Relaxed structures from a DFT study of these cases:
- solid Al(C4H11N)(Me)Cl2 (C4H11N has SMILES CC(C)(C)N); molecular crystal, 4 formula units per primitive cell
- gaseous Al(C4H11N)(Me)Cl2 (C4H11N has SMILES CC(C)(C)N); 4 formula units per primitive cell

They can include metastable forms, forms that only their symmetry keeps from distorting, and reference structures, such as a clean host or a free molecule. Many lattices were held, and may come from another functional.

The crystal (AlC5H14NCl2), relaxed in rev-vdW-DF2 with the lattice free:
{"group": "P2_12_12_1", "cell": {"a": 6.171, "b": 10.151, "c": 15.097}, "sites": [["Al", "4a", 0.0757, 0.9678, 0.4564], ["C", "4a", 0.0177, 0.4714, 0.8419], ["C", "4a", 0.0338, 0.6431, 0.0721], ["C", "4a", 0.0757, 0.3773, 0.7665], ["C", "4a", 0.1948, 0.575, 0.854], ["C", "4a", 0.2029, 0.0346, 0.6749], ["Cl", "4a", 0.0491, 0.3096, 0.1288], ["Cl", "4a", 0.0726, 0.0494, 0.9536], ["H", "4a", 0.0105, 0.1679, 0.359], ["H", "4a", 0.0346, 0.2206, 0.4708], ["H", "4a", 0.0472, 0.7991, 0.7399], ["H", "4a", 0.0816, 0.4317, 0.7035], ["H", "4a", 0.1045, 0.8145, 0.5841], ["H", "4a", 0.1443, 0.6539, 0.8994], ["H", "4a", 0.1515, 0.3434, 0.9346], ["H", "4a", 0.1556, 0.4696, 0.3802], ["H", "4a", 0.1699, 0.041, 0.1816], ["H", "4a", 0.1971, 0.0908, 0.7372], ["H", "4a", 0.2119, 0.6476, 0.0672], ["H", "4a", 0.234, 0.6194, 0.7895], ["H", "4a", 0.2347, 0.3309, 0.7777], ["H", "4a", 0.2498, 0.103, 0.6215], ["N", "4a", 0.0042, 0.3906, 0.927]]}

A free molecule (1 Al, 5 C, 2 Cl, 14 H and 1 N atoms), relaxed in rev-vdW-DF2:
23
pbc="F F F"
H -2.333 0.667 1.765
H -0.961 0.215 2.819
H -2.06 -1.038 2.195
H -0.044 -2.282 1.225
H 1.048 -1.019 1.835
H 1.067 -1.457 0.103
H -0.891 -0.805 -1.401
H -2.045 -1.602 -0.303
H -2.262 0.114 -0.735
H 2.776 -0.539 -1.338
H 2.602 0.251 -2.912
H 1.362 -0.887 -2.37
H 0.611 1.296 1.211
H -0.707 1.776 0.367
Cl -0.421 2.354 -2.443
Cl 2.4 2.903 -0.288
C -1.555 -0.093 1.944
C 0.419 -1.316 0.98
C -1.514 -0.661 -0.507
C -0.669 -0.277 0.708
C 2.04 -0.09 -2.026
N 0.015 1.041 0.411
Al 1.123 1.448 -1.243
